Relaxed structures: I41/amd TaBO4(110) on Pca21 Bi2MoO6(110)

4 cells of TaBO4(110) on 1 of Bi2MoO6(110), with [001] along [001]; the film is strained by −0.2% and −2.6% in the plane and +1.7% along its normal. The learned potential PET-MAD placed the film on the substrate, for up to three pairs of terminations. DFT then relaxed up to 6 Å on each side of the interface, with the rest of the substrate held and the rest of the film rigid, and the same atoms of each slab alone.

The interface (32 B, 32 Bi, 16 Mo, 224 O and 32 Ta atoms), relaxed in r2SCAN+rVV10:
336
Lattice="5.4732 0 0 0 17.0845 0 0 0 53.76" pbc="T T F"
O 0.697 9.064 7.268
O 3.95 1.252 7.609
O 3.897 10.589 7.775
Bi 2.597 7.65 7.859
Bi 2.861 15.904 7.928
O 0.594 2.971 8.078
O 0.784 16.944 8.315
O 1.363 6.086 8.504
Mo 5.331 9.983 8.533
Mo 5.38 1.454 8.577
O 4.263 14.313 8.566
O 3.959 6.139 8.726
O 1.613 14.321 8.657
Bi 2.696 4.416 9.239
O 0.618 11.402 9.328
Bi 2.899 12.709 9.434
O 1.978 8.911 9.525
O 4.657 8.853 9.777
O 1.846 1.679 9.996
O 3.302 16.394 9.969
Bi 0.114 15.009 10.105
O 4.658 1.554 10.242
Bi 5.405 6.489 10.324
O 1.545 4.79 11.023
Mo 2.803 0.761 11.113
O 4.232 4.694 11.05
Mo 2.844 9.025 11.145
O 4.356 13.387 11.106
O 3.235 7.248 11.168
O 3.429 10.749 11.218
O 1.617 13.361 11.192
Bi 0.113 11.794 11.954
Bi 5.464 3.138 12.129
O 1.579 17.007 12.075
O 3.255 2.133 12.233
O 1.462 9.11 12.234
O 4.285 16.804 12.594
Bi 2.745 5.552 12.753
O 0.512 6.678 12.84
O 4.203 8.818 12.866
Bi 2.813 14.094 12.952
O 0.602 14.977 13.469
O 1.545 3.982 13.712
O 4.35 12.475 13.707
O 4.282 3.95 13.808
Mo 0.102 8.211 13.801
O 1.613 12.45 13.782
Mo 0.102 16.736 13.795
O 0.512 1.454 13.962
Bi 2.755 2.344 14.536
O 0.602 9.807 14.61
O 2.032 7.604 14.739
Bi 2.813 10.823 14.735
O 2.032 16.649 14.909
O 4.769 7.452 15.191
Bi 0.076 13.278 15.364
O 4.769 16.496 15.361
O 3.339 14.294 15.489
Bi 0.018 4.673 15.564
O 3.249 5.562 16.137
O 1.545 3.067 16.292
Mo 2.839 7.365 16.304
O 4.35 11.651 16.318
Mo 2.839 15.89 16.298
O 4.282 3.034 16.387
O 1.613 11.626 16.392
O 3.339 9.124 16.63
Bi 0.076 10.007 17.147
O 1.467 15.283 17.234
O 3.249 0.339 17.26
Bi 0.018 1.394 17.344
O 1.467 7.279 17.415
Bi 2.755 3.869 17.941
O 4.203 15.068 17.869
O 0.512 4.924 18.025
O 4.203 7.063 18.051
Bi 2.813 12.34 18.138
O 0.602 13.223 18.655
O 1.545 2.228 18.897
O 4.35 10.721 18.893
O 4.282 2.196 18.993
Mo 0.102 6.457 18.987
O 1.613 10.696 18.967
Mo 0.102 14.982 18.981
O 0.512 16.785 19.148
Bi 2.755 0.59 19.721
O 0.602 8.053 19.796
O 2.032 5.85 19.924
Bi 2.813 9.069 19.92
O 2.032 14.895 20.094
O 4.769 5.697 20.377
O 4.769 14.742 20.547
Bi 0.076 11.524 20.55
Bi 0.018 2.919 20.749
O 3.339 12.54 20.675
O 3.249 3.808 21.323
O 1.545 1.313 21.477
Mo 2.839 5.611 21.49
O 4.35 9.897 21.503
Mo 2.839 14.135 21.484
O 4.282 1.28 21.573
O 1.613 9.872 21.578
O 3.339 7.37 21.816
Bi 0.067 8.292 22.405
O 1.438 13.567 22.392
O 3.304 15.642 22.449
O 1.362 5.508 22.458
Bi 0.014 16.769 22.601
O 4.161 13.168 22.941
Bi 2.762 2.083 23.15
O 0.605 3.192 23.229
O 3.955 5.223 23.308
Bi 2.816 10.574 23.328
Mo 0.016 4.736 24.031
O 0.841 11.566 23.985
Mo 0.012 13.165 24.105
O 1.553 0.525 24.176
O 4.363 9.01 24.186
O 4.31 0.493 24.256
O 1.632 9.01 24.255
O 0.521 14.895 24.462
O 0.613 6.339 24.68
Bi 2.806 15.986 25.028
Bi 2.885 7.387 25.067
O 5.072 4.062 25.565
O 4.669 12.919 25.613
Bi 0.119 9.509 26.098
Bi 5.464 1.015 26.206
O 2.303 4.772 26.408
O 2.075 13.241 26.395
O 3.273 2.271 26.532
O 3.24 10.814 26.479
O 4.372 7.806 26.638
O 4.258 16.395 26.69
O 1.489 16.527 26.721
O 1.587 7.93 26.758
Bi 0.319 6.178 27.06
Bi 0.222 14.778 27.063
Mo 2.735 3.539 27.603
Mo 2.694 12.068 27.564
O 1.118 2.822 28.239
O 1.098 11.328 28.236
O 4.225 4.463 28.415
O 4.182 13.031 28.37
O 5.176 0.826 29.048
O 2.094 5.199 29.051
O 5.176 9.342 29.068
O 2.072 13.728 29.051
O 3.125 2.208 29.188
O 3.122 10.731 29.155
O 0.083 6.578 29.263
O 0.063 15.12 29.254
B 4.11 9.964 29.849
B 4.115 1.428 29.86
Ta 1.313 1.569 29.916
Ta 1.306 10.104 29.908
B 1.121 14.338 29.948
Ta 3.883 5.652 29.997
B 1.138 5.802 29.958
Ta 3.858 14.182 29.987
O 3.051 0.563 30.568
O 3.047 9.11 30.574
O 0.272 4.917 30.741
O 0.255 13.459 30.733
O 2.153 15.068 30.743
O 4.972 2.229 30.77
O 2.166 6.524 30.756
O 4.964 10.779 30.76
O 0.853 0.107 31.353
O 1.67 2.811 31.405
O 3.548 4.342 31.379
O 4.367 7.068 31.426
O 0.855 8.652 31.367
O 1.663 11.352 31.399
O 3.538 12.882 31.375
O 4.36 15.608 31.42
B 5.346 16.422 32.143
B 2.604 3.588 32.209
Ta 5.352 3.591 32.186
Ta 2.609 7.898 32.171
B 5.351 7.883 32.15
B 2.597 12.126 32.206
Ta 5.347 12.13 32.18
Ta 2.608 16.435 32.168
O 4.39 0.145 32.931
O 4.391 8.689 32.937
O 3.565 2.838 32.982
O 1.657 4.371 32.97
O 0.825 7.114 32.974
O 3.562 11.379 32.98
O 1.652 12.914 32.967
O 0.824 15.657 32.967
O 2.196 0.71 33.613
O 0.289 2.249 33.624
O 4.927 4.968 33.613
O 3.014 6.516 33.623
O 2.196 9.252 33.617
O 0.289 10.791 33.623
O 4.925 13.512 33.611
O 3.013 15.06 33.622
B 1.239 1.473 34.41
Ta 3.976 1.472 34.408
Ta 1.239 5.743 34.408
B 3.976 5.744 34.41
B 1.239 10.015 34.41
Ta 3.976 10.014 34.408
Ta 1.239 14.285 34.408
B 3.976 14.286 34.41
O 0.283 0.705 35.208
O 2.195 2.249 35.201
O 3.02 4.976 35.208
O 4.931 6.52 35.201
O 0.283 9.247 35.208
O 2.195 10.791 35.201
O 3.02 13.518 35.208
O 4.931 15.063 35.201
O 3.564 0.112 35.846
O 4.388 2.841 35.838
O 0.827 4.383 35.846
O 1.652 7.112 35.838
O 3.564 8.654 35.846
O 4.388 11.383 35.838
O 0.827 12.925 35.846
O 1.652 15.654 35.838
Ta 2.609 3.609 36.64
B 5.344 3.607 36.638
B 2.608 7.878 36.638
Ta 5.345 7.88 36.64
B 5.344 12.15 36.638
Ta 2.609 12.152 36.64
B 2.608 16.421 36.638
Ta 5.345 16.423 36.64
O 1.651 0.09 37.444
O 0.828 2.849 37.438
O 4.388 4.361 37.444
O 3.564 7.12 37.438
O 1.651 8.632 37.444
O 0.828 11.392 37.438
O 4.388 12.903 37.444
O 3.564 15.663 37.438
O 4.932 0.714 38.069
O 3.019 2.224 38.064
O 2.195 4.985 38.069
O 0.282 6.496 38.064
O 4.932 9.257 38.069
O 3.019 10.767 38.064
O 2.195 13.528 38.069
O 0.282 15.038 38.064
Ta 1.239 1.472 38.868
B 3.976 1.473 38.87
B 1.239 5.744 38.87
Ta 3.976 5.743 38.868
Ta 1.239 10.014 38.868
B 3.976 10.015 38.87
B 1.239 14.286 38.87
Ta 3.976 14.285 38.868
O 3.02 0.705 39.669
O 4.931 2.249 39.661
O 0.283 4.976 39.669
O 2.195 6.52 39.661
O 3.02 9.247 39.669
O 4.931 10.791 39.661
O 0.283 13.518 39.669
O 2.195 15.063 39.661
O 0.827 0.112 40.306
O 1.652 2.841 40.299
O 3.564 4.383 40.306
O 4.388 7.112 40.299
O 0.827 8.654 40.306
O 1.652 11.383 40.299
O 3.564 12.925 40.306
O 4.388 15.654 40.299
B 2.608 3.607 41.099
Ta 5.345 3.609 41.101
Ta 2.609 7.88 41.101
B 5.344 7.878 41.099
B 2.608 12.15 41.099
Ta 5.345 12.152 41.101
Ta 2.609 16.423 41.101
B 5.344 16.421 41.099
O 4.391 0.105 41.892
O 3.561 2.836 41.888
O 1.654 4.376 41.892
O 0.825 7.107 41.888
O 4.391 8.647 41.892
O 3.561 11.378 41.888
O 1.654 12.918 41.892
O 0.825 15.649 41.888
O 2.193 0.702 42.529
O 0.286 2.241 42.528
O 4.929 4.973 42.529
O 3.023 6.513 42.528
O 2.193 9.245 42.529
O 0.286 10.784 42.528
O 4.929 13.516 42.529
O 3.023 15.055 42.528
B 1.241 1.474 43.302
Ta 3.977 1.473 43.335
Ta 1.24 5.744 43.335
B 3.978 5.745 43.302
B 1.241 10.016 43.302
Ta 3.977 10.015 43.335
Ta 1.24 14.286 43.335
B 3.978 14.287 43.302
O 0.296 0.671 44.091
O 2.186 2.278 44.09
O 3.033 4.942 44.091
O 4.922 6.55 44.09
O 0.296 9.213 44.091
O 2.186 10.821 44.09
O 3.033 13.485 44.091
O 4.922 15.092 44.09
O 3.501 0.216 44.823
O 4.455 2.726 44.827
O 0.764 4.487 44.823
O 1.719 6.998 44.827
O 3.501 8.758 44.823
O 4.455 11.269 44.827
O 0.764 13.029 44.823
O 1.719 15.54 44.827
Ta 2.615 3.609 45.477
Ta 5.352 7.88 45.477
Ta 2.615 12.152 45.477
Ta 5.352 16.423 45.477
B 5.35 3.61 45.722
B 2.614 7.881 45.722
B 5.35 12.152 45.722
B 2.614 16.423 45.722
O 1.04 3.06 46.464
O 4.187 4.163 46.461
O 3.776 7.331 46.464
O 1.45 8.435 46.461
O 1.04 11.602 46.464
O 4.187 12.706 46.461
O 3.776 15.873 46.464
O 1.45 16.977 46.461

The strained slab of I41/amd TaBO4(110) alone (32 B, 128 O and 32 Ta atoms), relaxed in r2SCAN+rVV10:
192
Lattice="5.4732 0 0 0 17.0845 0 0 0 30.72" pbc="T T F"
O 5.131 0.888 6.658
O 2.811 2.019 6.656
O 2.395 5.159 6.658
O 0.075 6.291 6.656
O 5.132 9.43 6.658
O 2.811 10.562 6.656
O 2.395 13.701 6.658
O 0.075 14.833 6.656
B 3.972 1.456 7.389
B 1.235 5.727 7.389
B 3.972 9.998 7.389
B 1.235 14.269 7.389
Ta 1.235 1.456 7.633
Ta 3.971 5.727 7.633
Ta 1.235 9.998 7.633
Ta 3.971 14.27 7.633
O 3.073 0.583 8.286
O 4.873 2.334 8.281
O 0.336 4.854 8.286
O 2.136 6.605 8.281
O 3.073 9.125 8.286
O 4.873 10.876 8.281
O 0.336 13.396 8.286
O 2.137 15.148 8.281
O 0.819 0.118 9.021
O 1.652 2.796 9.019
O 3.556 4.389 9.021
O 4.389 7.067 9.019
O 0.819 8.66 9.021
O 1.652 11.338 9.019
O 3.556 12.931 9.021
O 4.389 15.61 9.019
B 2.604 3.591 9.809
Ta 5.341 3.592 9.778
Ta 2.604 7.863 9.778
B 5.341 7.862 9.809
B 2.604 12.133 9.809
Ta 5.341 12.134 9.778
Ta 2.604 16.405 9.778
B 5.341 16.405 9.809
O 4.387 0.089 10.585
O 3.558 2.82 10.581
O 1.65 4.36 10.585
O 0.822 7.09 10.581
O 4.387 8.631 10.585
O 3.558 11.362 10.581
O 1.65 12.902 10.585
O 0.822 15.633 10.581
O 2.191 0.684 11.223
O 0.279 2.224 11.218
O 4.927 4.955 11.223
O 3.016 6.495 11.218
O 2.191 9.227 11.223
O 0.279 10.766 11.218
O 4.927 13.498 11.223
O 3.016 15.037 11.218
B 1.235 1.457 12.017
Ta 3.972 1.456 12.014
Ta 1.235 5.727 12.014
B 3.972 5.728 12.017
B 1.235 9.999 12.017
Ta 3.972 9.998 12.014
Ta 1.235 14.269 12.014
B 3.972 14.27 12.017
O 0.279 0.688 12.815
O 2.191 2.233 12.808
O 3.016 4.96 12.815
O 4.927 6.504 12.808
O 0.279 9.231 12.815
O 2.191 10.775 12.808
O 3.016 13.502 12.815
O 4.927 15.046 12.808
O 4.384 2.825 13.445
O 1.648 7.096 13.445
O 4.384 11.367 13.445
O 1.648 15.638 13.445
O 3.56 0.096 13.453
O 0.823 4.367 13.453
O 3.56 8.638 13.453
O 0.823 12.909 13.453
Ta 2.605 3.593 14.247
B 5.34 3.591 14.245
B 2.604 7.862 14.245
Ta 5.341 7.864 14.247
Ta 2.605 12.135 14.247
B 5.34 12.133 14.245
B 2.604 16.404 14.245
Ta 5.341 16.407 14.247
O 0.824 2.833 15.045
O 3.56 7.104 15.045
O 0.824 11.375 15.045
O 3.56 15.646 15.045
O 1.647 0.073 15.05
O 4.384 4.345 15.05
O 1.647 8.616 15.05
O 4.384 12.887 15.05
O 4.928 0.698 15.676
O 3.015 2.208 15.671
O 2.191 4.969 15.676
O 0.278 6.479 15.671
O 4.928 9.24 15.676
O 3.015 10.75 15.671
O 2.191 13.511 15.676
O 0.278 15.021 15.671
Ta 1.235 1.456 16.475
B 3.972 1.457 16.477
B 1.235 5.728 16.477
Ta 3.972 5.727 16.475
Ta 1.235 9.998 16.475
B 3.972 9.999 16.477
B 1.235 14.27 16.477
Ta 3.972 14.269 16.475
O 3.016 0.688 17.276
O 4.927 2.233 17.268
O 0.279 4.96 17.276
O 2.191 6.504 17.268
O 3.016 9.231 17.276
O 4.927 10.775 17.268
O 0.279 13.502 17.276
O 2.191 15.046 17.268
O 0.823 0.096 17.913
O 1.648 2.825 17.906
O 3.56 4.367 17.913
O 4.384 7.096 17.906
O 0.823 8.638 17.913
O 1.648 11.367 17.906
O 3.56 12.909 17.913
O 4.384 15.638 17.906
B 2.604 3.591 18.706
Ta 5.341 3.593 18.708
Ta 2.605 7.864 18.708
B 5.34 7.862 18.706
B 2.604 12.133 18.706
Ta 5.341 12.135 18.708
Ta 2.605 16.407 18.708
B 5.34 16.404 18.706
O 4.387 0.088 19.499
O 3.557 2.819 19.495
O 1.65 4.359 19.499
O 0.821 7.09 19.495
O 4.387 8.631 19.499
O 3.557 11.361 19.495
O 1.65 12.902 19.499
O 0.821 15.633 19.495
O 2.189 0.686 20.136
O 0.282 2.225 20.135
O 4.925 4.957 20.136
O 3.019 6.496 20.135
O 2.189 9.228 20.136
O 0.282 10.767 20.135
O 4.925 13.499 20.136
O 3.019 15.038 20.135
B 1.237 1.457 20.909
Ta 3.973 1.457 20.942
Ta 1.236 5.728 20.942
B 3.974 5.728 20.909
B 1.237 10 20.909
Ta 3.973 9.999 20.942
Ta 1.236 14.27 20.942
B 3.974 14.271 20.909
O 0.292 0.655 21.698
O 2.182 2.262 21.697
O 3.029 4.926 21.698
O 4.918 6.533 21.697
O 0.292 9.197 21.698
O 2.182 10.804 21.697
O 3.029 13.468 21.698
O 4.918 15.076 21.697
O 3.497 0.199 22.43
O 4.451 2.71 22.434
O 0.76 4.47 22.43
O 1.715 6.981 22.434
O 3.497 8.742 22.43
O 4.451 11.252 22.434
O 0.76 13.013 22.43
O 1.715 15.524 22.434
Ta 2.611 3.593 23.084
Ta 5.348 7.864 23.084
Ta 2.611 12.135 23.084
Ta 5.348 16.407 23.084
B 5.346 3.594 23.329
B 2.61 7.865 23.329
B 5.346 12.136 23.329
B 2.61 16.407 23.329
O 1.036 3.043 24.071
O 4.183 4.147 24.068
O 3.772 7.314 24.071
O 1.446 8.418 24.068
O 1.036 11.586 24.071
O 4.183 12.69 24.068
O 3.772 15.857 24.071
O 1.446 16.961 24.068

The interface (32 B, 32 Bi, 16 Mo, 224 O and 32 Ta atoms), relaxed in r2SCAN+rVV10:
336
Lattice="5.4732 0 0 0 17.0845 0 0 0 53.76" pbc="T T F"
O 1.805 2.873 7.077
O 1.333 10.657 7.349
O 4.07 1.402 7.585
Bi 0.335 16.858 7.685
Bi 0.067 8.243 7.881
O 3.534 12.231 7.995
Mo 2.729 2.27 8.375
O 3.454 9.214 8.407
O 1.478 6.676 8.541
Mo 2.614 10.861 8.5
O 4.325 6.662 8.643
O 1.589 15.297 8.588
O 4.453 15.603 8.649
O 1.447 1.08 9.114
O 3.134 3.727 9.317
Bi 0.144 13.782 9.318
Bi 0.145 5.052 9.423
O 0.622 8.838 9.859
O 1.664 11.3 9.999
Bi 2.816 7.371 10.059
O 4.088 1.37 10.203
O 4.311 10.909 10.26
Bi 2.829 15.921 10.305
O 0.656 3.071 11.037
O 1.565 5.706 11.049
O 4.313 14.228 11.027
O 0.536 16.68 11.021
O 4.324 5.653 11.144
Mo 0.134 10.173 11.146
O 1.555 14.162 11.074
Mo 0.053 1.351 11.203
Bi 2.773 4.098 11.89
O 2.004 9.34 12.131
Bi 2.791 12.569 12.108
O 0.561 11.595 12.207
O 2.045 1.321 12.293
O 4.746 9.188 12.357
Bi 0.076 15.032 12.742
O 4.786 1.287 12.812
Bi 0.018 6.427 12.941
O 3.339 16.048 12.867
O 3.249 7.316 13.514
Mo 2.839 0.559 13.675
O 1.545 4.821 13.669
Mo 2.839 9.119 13.681
O 4.35 13.405 13.695
O 4.282 4.788 13.765
O 1.613 13.38 13.769
O 3.339 10.878 14.007
Bi 0.076 11.761 14.524
O 3.249 2.093 14.637
O 1.467 17.037 14.611
Bi 0.018 3.148 14.721
O 1.467 9.033 14.792
O 4.203 16.822 15.247
Bi 2.755 5.623 15.318
O 0.512 6.678 15.402
O 4.203 8.818 15.428
Bi 2.813 14.094 15.515
O 0.602 14.977 16.032
O 1.545 3.982 16.274
O 1.613 12.45 16.344
O 4.35 12.475 16.27
O 4.282 3.95 16.37
Mo 0.102 8.211 16.364
Mo 0.102 16.736 16.358
O 0.512 1.454 16.525
Bi 2.755 2.344 17.099
O 0.602 9.807 17.173
O 2.032 7.604 17.301
Bi 2.813 10.823 17.297
O 2.032 16.649 17.471
O 4.769 7.452 17.754
Bi 0.076 13.278 17.927
O 4.769 16.496 17.924
Bi 0.018 4.673 18.126
O 3.339 14.294 18.052
O 3.249 5.562 18.7
O 1.545 3.067 18.854
Mo 2.839 7.365 18.867
O 4.35 11.651 18.88
Mo 2.839 15.89 18.861
O 4.282 3.034 18.95
O 1.613 11.626 18.955
O 3.339 9.124 19.193
Bi 0.076 10.007 19.71
O 3.249 0.339 19.822
O 1.467 15.283 19.796
Bi 0.018 1.394 19.907
O 1.467 7.279 19.978
O 4.203 15.068 20.432
Bi 2.755 3.869 20.504
O 0.512 4.924 20.588
O 4.203 7.063 20.614
Bi 2.813 12.34 20.7
O 0.602 13.223 21.218
O 1.545 2.228 21.46
Mo 0.102 6.457 21.55
O 1.613 10.696 21.53
O 4.35 10.721 21.455
Mo 0.102 14.982 21.544
O 4.282 2.196 21.556
O 0.512 16.785 21.711
Bi 2.684 0.583 22.294
O 0.606 8.102 22.29
O 2.059 5.944 22.452
Bi 2.69 9.08 22.468
O 2.058 14.909 22.62
O 4.772 5.785 22.968
Bi 5.464 11.556 23.12
O 4.78 14.739 23.097
Bi 5.415 2.939 23.243
O 3.332 12.506 23.175
O 3.249 3.7 23.534
Mo 2.723 5.395 24.017
Mo 2.781 14.067 24.018
O 1.525 1.288 24.116
O 4.312 1.319 24.191
O 1.572 9.876 24.174
O 4.298 9.951 24.172
O 3.108 7.052 24.837
O 1.389 13.471 24.828
O 1.283 5 24.86
Bi 0.017 8.26 25.014
O 3.196 15.554 25.054
Bi 0.022 16.754 25.109
O 4.112 13.095 25.649
Bi 2.789 1.964 25.79
O 4.007 4.719 25.772
Bi 2.801 10.503 25.883
O 1.478 0.365 26.649
O 4.171 0.404 26.637
O 1.45 8.889 26.632
O 4.142 8.899 26.587
O 0.666 3.258 26.825
O 0.741 11.816 26.919
O 0.324 14.827 27.046
Mo 5.139 4.633 27.144
O 0.366 6.283 27.107
Bi 2.756 7.334 27.146
Mo 5.145 13.16 27.103
Bi 2.802 15.946 27.266
O 3.687 12.936 28.317
O 3.695 4.338 28.37
O 2.812 8.972 29.144
O 2.818 0.445 29.162
O 0.356 4.674 29.23
O 0.338 13.243 29.224
O 5.11 1.627 29.269
O 5.105 10.154 29.252
O 2.352 6.166 29.482
O 2.336 14.712 29.5
B 3.961 9.534 29.95
B 3.967 1.007 29.967
Ta 4.006 5.178 30.122
B 1.318 5.358 30.053
Ta 4 13.721 30.116
B 1.307 13.896 30.062
Ta 1.193 0.989 30.206
Ta 1.195 9.52 30.191
O 4.86 0.077 30.788
O 4.858 8.615 30.783
O 3.043 10.344 30.839
O 2.191 12.938 30.849
O 3.047 1.809 30.854
O 2.194 4.41 30.863
O 0.264 6.056 30.906
O 0.259 14.587 30.925
O 4.407 3.855 31.531
O 1.618 8.145 31.536
O 4.403 12.39 31.517
O 1.617 16.687 31.537
O 0.833 2.301 31.599
O 3.559 6.554 31.646
O 0.832 10.837 31.59
O 3.558 15.093 31.644
Ta 2.615 3.124 32.339
Ta 5.301 7.375 32.349
Ta 2.613 11.658 32.332
B 5.344 3.112 32.367
B 2.597 7.362 32.353
B 5.344 11.649 32.356
B 2.597 15.903 32.353
Ta 5.3 15.914 32.353
O 4.385 2.357 33.148
O 0.82 3.899 33.123
O 3.533 8.188 33.125
O 4.384 10.897 33.142
O 0.819 12.441 33.114
O 3.534 16.729 33.124
O 1.626 6.626 33.152
O 1.627 15.17 33.155
O 0.269 0.223 33.774
O 2.186 1.765 33.793
O 3.016 4.487 33.773
O 4.922 6.032 33.812
O 0.269 8.764 33.774
O 2.185 10.307 33.792
O 3.015 13.03 33.769
O 4.922 14.575 33.813
B 1.227 0.98 34.579
Ta 3.964 0.981 34.577
Ta 1.227 5.252 34.577
B 3.964 5.251 34.579
B 1.227 9.522 34.579
Ta 3.964 9.523 34.577
Ta 1.227 13.794 34.577
B 3.964 13.794 34.579
O 2.182 0.204 35.37
O 0.271 1.748 35.378
O 4.919 4.475 35.37
O 3.008 6.019 35.378
O 2.182 8.746 35.37
O 0.271 10.291 35.378
O 4.919 13.017 35.37
O 3.008 14.562 35.378
O 3.552 2.341 36.015
O 1.639 3.884 36.007
O 0.815 6.612 36.015
O 4.376 8.155 36.007
O 3.552 10.883 36.015
O 1.639 12.426 36.007
O 0.815 15.155 36.015
O 4.376 16.697 36.007
B 2.595 3.117 36.807
Ta 5.333 3.115 36.81
Ta 2.596 7.386 36.81
B 5.332 7.388 36.807
B 2.595 11.659 36.807
Ta 5.333 11.657 36.81
Ta 2.596 15.928 36.81
B 5.332 15.93 36.807
O 1.639 2.363 37.613
O 3.552 3.875 37.608
O 4.376 6.635 37.613
O 0.816 8.146 37.608
O 1.639 10.906 37.613
O 3.552 12.417 37.608
O 4.376 15.177 37.613
O 0.816 16.688 37.608
O 3.006 0.229 38.233
O 4.92 1.739 38.239
O 0.27 4.5 38.233
O 2.183 6.01 38.239
O 3.006 8.771 38.233
O 4.92 10.281 38.239
O 0.27 13.042 38.233
O 2.183 14.552 38.239
Ta 1.227 0.981 39.037
B 3.964 0.98 39.04
B 1.227 5.251 39.04
Ta 3.964 5.252 39.037
Ta 1.227 9.523 39.037
B 3.964 9.522 39.04
B 1.227 13.794 39.04
Ta 3.964 13.794 39.037
O 4.919 0.204 39.831
O 3.008 1.748 39.838
O 2.182 4.475 39.831
O 0.271 6.019 39.838
O 4.919 8.746 39.831
O 3.008 10.291 39.838
O 2.182 13.017 39.831
O 0.271 14.562 39.838
O 0.815 2.341 40.476
O 4.376 3.884 40.468
O 3.552 6.612 40.476
O 1.639 8.155 40.468
O 0.815 10.883 40.476
O 4.376 12.426 40.468
O 3.552 15.155 40.476
O 1.639 16.697 40.468
Ta 2.596 3.115 41.27
B 5.332 3.117 41.268
B 2.595 7.388 41.268
Ta 5.333 7.386 41.27
Ta 2.596 11.657 41.27
B 5.332 11.659 41.268
B 2.595 15.93 41.268
Ta 5.333 15.928 41.27
O 4.379 2.349 42.061
O 0.813 3.889 42.057
O 1.642 6.62 42.061
O 3.549 8.16 42.057
O 4.379 10.891 42.061
O 0.813 12.431 42.057
O 1.642 15.162 42.061
O 3.549 16.702 42.057
O 0.274 0.212 42.698
O 2.18 1.751 42.698
O 3.01 4.483 42.698
O 4.917 6.022 42.698
O 0.274 8.754 42.698
O 2.18 10.293 42.698
O 3.01 13.025 42.698
O 4.917 14.564 42.698
B 1.229 0.98 43.472
Ta 3.965 0.98 43.505
Ta 1.228 5.251 43.505
B 3.966 5.251 43.472
B 1.229 9.522 43.472
Ta 3.965 9.522 43.505
Ta 1.228 13.794 43.505
B 3.966 13.793 43.472
O 2.174 0.175 44.259
O 0.284 1.782 44.26
O 4.91 4.446 44.259
O 3.021 6.053 44.26
O 2.174 8.717 44.259
O 0.284 10.324 44.26
O 4.91 12.988 44.259
O 3.021 14.595 44.26
O 3.488 2.238 44.992
O 1.706 3.998 44.996
O 0.752 6.509 44.992
O 4.443 8.269 44.996
O 3.488 10.78 44.992
O 1.706 12.54 44.996
O 0.752 15.051 44.992
O 4.443 16.811 44.996
Ta 5.34 3.115 45.646
Ta 2.603 7.386 45.646
Ta 5.34 11.657 45.646
Ta 2.603 15.928 45.646
B 2.602 3.114 45.891
B 5.338 7.386 45.891
B 2.602 11.657 45.891
B 5.338 15.928 45.891
O 1.438 2.561 46.63
O 3.764 3.665 46.633
O 4.175 6.832 46.63
O 1.028 7.936 46.633
O 1.438 11.103 46.63
O 3.764 12.207 46.633
O 4.175 15.374 46.63
O 1.028 16.478 46.633
